Relaxed structures from a DFT study of Mg on Ga's site next to interstitial H in GaN (P63mc)

They can include metastable forms, forms that only their symmetry keeps from distorting, and reference structures, such as a clean host or a free molecule. Many lattices were held, and may come from another functional. Learned potentials proposed many of the starting structures, and made any amorphous part.

A supercell with the defect (35 Ga, 1 H, 1 Mg and 36 N atoms), relaxed in r2SCAN:
73
Lattice="-7.9599 2.7574 5.1846 7.9599 -2.7574 5.1846 4.7759 8.2721 5.1846" pbc="T T T"
N 0.001 1.834 1.955
Ga -1.576 0.91 2.607
Ga 1.588 0.928 2.587
H 3.721 0.315 4.129
N 6.388 -1.852 4.546
N 4.562 0.801 4.457
N -1.591 0.91 4.549
N 0.008 3.672 4.546
N 3.181 3.71 4.541
N 1.592 0.927 4.552
N -3.187 3.672 4.573
Mg 6.329 1.811 5.143
Ga -3.186 1.822 5.174
Ga -0.014 1.838 5.185
Ga -1.579 4.603 5.162
Ga 1.581 4.617 5.181
Ga 4.794 4.612 5.18
Ga 3.19 7.338 5.189
Ga 4.815 -1.038 5.257
Ga 3.097 1.94 5.257
N -3.18 1.831 7.13
N 0 1.828 7.131
N -4.778 4.605 7.127
N -1.558 4.613 7.129
N 1.6 4.602 7.128
N 4.777 4.603 7.137
N 7.955 4.589 7.134
N 0.007 7.359 7.127
N 3.186 7.351 7.14
N 6.375 7.355 7.148
N 4.78 -0.926 7.171
N 3.177 1.849 7.171
N 6.344 1.824 7.177
Ga -3.148 3.698 7.628
Ga -1.588 0.915 7.774
Ga 1.583 0.913 7.791
Ga 4.785 0.927 7.802
Ga 7.937 0.928 7.765
Ga 0.028 3.666 7.787
Ga 3.189 3.702 7.793
Ga 6.362 3.654 7.764
Ga 9.546 3.673 7.767
Ga -4.781 6.445 7.769
Ga 1.59 6.436 7.78
Ga 4.781 6.434 7.78
Ga 7.962 6.417 7.769
Ga -1.59 6.461 7.787
Ga -0.007 9.183 7.793
N 1.603 0.899 9.735
N 0.041 3.628 9.701
N 3.192 3.687 9.735
N 6.366 3.684 9.728
N 9.549 3.688 9.723
N 1.587 6.429 9.73
N 4.778 6.44 9.731
N 7.965 6.434 9.734
N -1.612 6.485 9.701
N -3.185 9.207 9.731
N 0.004 9.185 9.736
Ga 0.023 1.84 10.366
Ga 3.175 1.848 10.355
Ga 1.57 4.58 10.36
Ga 4.778 4.599 10.37
Ga 7.95 4.588 10.365
Ga -0.024 7.333 10.359
Ga 3.175 7.342 10.371
Ga 6.36 7.35 10.382
Ga -1.585 10.102 10.375
N 1.584 4.592 12.32
N 4.77 4.602 12.316
N 3.181 7.351 12.323
N 6.37 7.351 12.328
Ga 4.773 6.434 12.965

A supercell with the defect (35 Ga, 1 H, 1 Mg and 36 N atoms), relaxed in HSE06:
73
Lattice="-7.9599 2.7574 5.1846 7.9599 -2.7574 5.1846 4.7759 8.2721 5.1846" pbc="T T T"
N 0.002 1.834 1.956
Ga -1.576 0.91 2.605
Ga 1.588 0.927 2.585
H 3.713 0.311 4.133
N 6.386 -1.851 4.548
N 4.556 0.798 4.456
N -1.591 0.91 4.549
N 0.009 3.672 4.549
N 3.18 3.708 4.543
N 1.591 0.927 4.552
N -3.187 3.672 4.574
Mg 6.338 1.817 5.148
Ga -3.186 1.823 5.173
Ga -0.014 1.838 5.184
Ga -1.58 4.603 5.161
Ga 1.581 4.617 5.181
Ga 4.793 4.612 5.18
Ga 3.19 7.339 5.188
Ga 4.813 -1.039 5.256
Ga 3.096 1.939 5.256
N -3.18 1.83 7.129
N 0 1.828 7.131
N -4.779 4.605 7.126
N -1.562 4.611 7.131
N 1.6 4.603 7.128
N 4.777 4.603 7.138
N 7.956 4.59 7.135
N 0.007 7.358 7.128
N 3.186 7.352 7.141
N 6.375 7.355 7.147
N 4.78 -0.926 7.169
N 3.177 1.849 7.169
N 6.346 1.825 7.188
Ga -3.151 3.696 7.627
Ga -1.588 0.915 7.774
Ga 1.583 0.913 7.79
Ga 4.785 0.927 7.801
Ga 7.939 0.927 7.767
Ga 0.027 3.666 7.785
Ga 3.189 3.702 7.792
Ga 6.362 3.656 7.766
Ga 9.547 3.673 7.767
Ga -4.78 6.445 7.768
Ga 1.591 6.435 7.779
Ga 4.781 6.434 7.779
Ga 7.962 6.418 7.767
Ga -1.59 6.46 7.786
Ga -0.007 9.183 7.792
N 1.603 0.899 9.734
N 0.049 3.625 9.699
N 3.194 3.686 9.734
N 6.366 3.685 9.731
N 9.549 3.688 9.724
N 1.588 6.429 9.73
N 4.778 6.44 9.732
N 7.965 6.434 9.735
N -1.611 6.494 9.699
N -3.186 9.208 9.731
N 0.005 9.187 9.736
Ga 0.023 1.84 10.365
Ga 3.175 1.848 10.353
Ga 1.573 4.58 10.36
Ga 4.778 4.599 10.369
Ga 7.951 4.587 10.365
Ga -0.022 7.336 10.358
Ga 3.176 7.342 10.371
Ga 6.36 7.35 10.381
Ga -1.585 10.102 10.373
N 1.585 4.593 12.321
N 4.769 4.602 12.316
N 3.181 7.351 12.324
N 6.37 7.351 12.328
Ga 4.772 6.434 12.964

A supercell with the defect (35 Ga, 1 H, 1 Mg and 36 N atoms), relaxed in PBEsol:
73
Lattice="-7.9599 2.7574 5.1846 7.9599 -2.7574 5.1846 4.7759 8.2721 5.1846" pbc="T T T"
N 0.002 1.835 1.955
Ga -1.575 0.911 2.606
Ga 1.59 0.928 2.586
H 3.688 0.297 4.129
N 6.389 -1.851 4.546
N 4.546 0.793 4.451
N -1.591 0.91 4.548
N 0.009 3.672 4.547
N 3.181 3.712 4.541
N 1.592 0.927 4.552
N -3.187 3.672 4.574
Mg 6.327 1.81 5.142
Ga -3.186 1.822 5.174
Ga -0.014 1.837 5.184
Ga -1.58 4.603 5.163
Ga 1.581 4.617 5.182
Ga 4.794 4.614 5.181
Ga 3.19 7.339 5.189
Ga 4.815 -1.039 5.258
Ga 3.096 1.942 5.257
N -3.179 1.83 7.128
N 0.001 1.827 7.13
N -4.779 4.606 7.125
N -1.558 4.613 7.131
N 1.601 4.603 7.127
N 4.778 4.603 7.137
N 7.956 4.59 7.134
N 0.008 7.359 7.127
N 3.186 7.352 7.14
N 6.376 7.355 7.147
N 4.781 -0.925 7.171
N 3.178 1.85 7.171
N 6.345 1.825 7.184
Ga -3.15 3.698 7.629
Ga -1.588 0.916 7.774
Ga 1.584 0.913 7.791
Ga 4.786 0.927 7.803
Ga 7.939 0.928 7.768
Ga 0.029 3.665 7.786
Ga 3.19 3.703 7.793
Ga 6.362 3.655 7.766
Ga 9.547 3.673 7.768
Ga -4.779 6.446 7.768
Ga 1.591 6.436 7.78
Ga 4.782 6.435 7.78
Ga 7.963 6.418 7.768
Ga -1.59 6.462 7.786
Ga -0.005 9.183 7.793
N 1.605 0.898 9.734
N 0.048 3.624 9.699
N 3.194 3.688 9.734
N 6.366 3.685 9.729
N 9.549 3.689 9.722
N 1.588 6.429 9.73
N 4.779 6.441 9.731
N 7.965 6.434 9.734
N -1.612 6.493 9.699
N -3.185 9.21 9.73
N 0.005 9.186 9.736
Ga 0.025 1.839 10.367
Ga 3.175 1.848 10.354
Ga 1.572 4.58 10.361
Ga 4.778 4.6 10.37
Ga 7.951 4.587 10.365
Ga -0.022 7.334 10.36
Ga 3.176 7.342 10.372
Ga 6.36 7.35 10.383
Ga -1.584 10.101 10.375
N 1.585 4.593 12.32
N 4.77 4.603 12.315
N 3.182 7.351 12.323
N 6.371 7.351 12.328
Ga 4.773 6.435 12.966

A supercell with the defect (35 Ga, 1 H, 1 Mg and 36 N atoms), relaxed in RPBE:
73
Lattice="-7.9599 2.7574 5.1846 7.9599 -2.7574 5.1846 4.7759 8.2721 5.1846" pbc="T T T"
N 0.003 1.834 1.955
Ga -1.574 0.91 2.607
Ga 1.591 0.929 2.588
H 3.71 0.309 4.129
N 6.391 -1.852 4.546
N 4.558 0.799 4.456
N -1.591 0.909 4.55
N 0.008 3.673 4.543
N 3.182 3.713 4.54
N 1.594 0.929 4.553
N -3.187 3.672 4.574
Mg 6.316 1.803 5.138
Ga -3.187 1.82 5.174
Ga -0.014 1.839 5.184
Ga -1.579 4.604 5.161
Ga 1.58 4.618 5.18
Ga 4.795 4.611 5.181
Ga 3.191 7.337 5.189
Ga 4.818 -1.04 5.261
Ga 3.098 1.946 5.26
N -3.179 1.831 7.13
N 0.001 1.829 7.13
N -4.777 4.606 7.127
N -1.554 4.615 7.129
N 1.6 4.602 7.127
N 4.778 4.603 7.137
N 7.955 4.589 7.134
N 0.007 7.359 7.127
N 3.186 7.351 7.14
N 6.377 7.356 7.149
N 4.781 -0.925 7.174
N 3.179 1.849 7.174
N 6.343 1.824 7.165
Ga -3.145 3.7 7.626
Ga -1.587 0.916 7.774
Ga 1.584 0.913 7.791
Ga 4.787 0.928 7.802
Ga 7.935 0.929 7.762
Ga 0.028 3.666 7.789
Ga 3.189 3.704 7.794
Ga 6.362 3.652 7.761
Ga 9.547 3.673 7.767
Ga -4.78 6.446 7.767
Ga 1.59 6.435 7.78
Ga 4.783 6.435 7.78
Ga 7.964 6.418 7.77
Ga -1.59 6.461 7.789
Ga -0.006 9.182 7.794
N 1.604 0.899 9.735
N 0.032 3.631 9.704
N 3.19 3.689 9.736
N 6.364 3.684 9.725
N 9.549 3.69 9.722
N 1.587 6.428 9.73
N 4.78 6.441 9.732
N 7.967 6.435 9.735
N -1.614 6.475 9.704
N -3.184 9.207 9.731
N 0.004 9.182 9.737
Ga 0.024 1.841 10.367
Ga 3.175 1.849 10.354
Ga 1.564 4.58 10.361
Ga 4.777 4.6 10.369
Ga 7.949 4.587 10.364
Ga -0.026 7.329 10.36
Ga 3.175 7.34 10.372
Ga 6.362 7.352 10.382
Ga -1.584 10.101 10.377
N 1.584 4.593 12.32
N 4.771 4.602 12.315
N 3.182 7.351 12.324
N 6.371 7.352 12.328
Ga 4.774 6.435 12.965
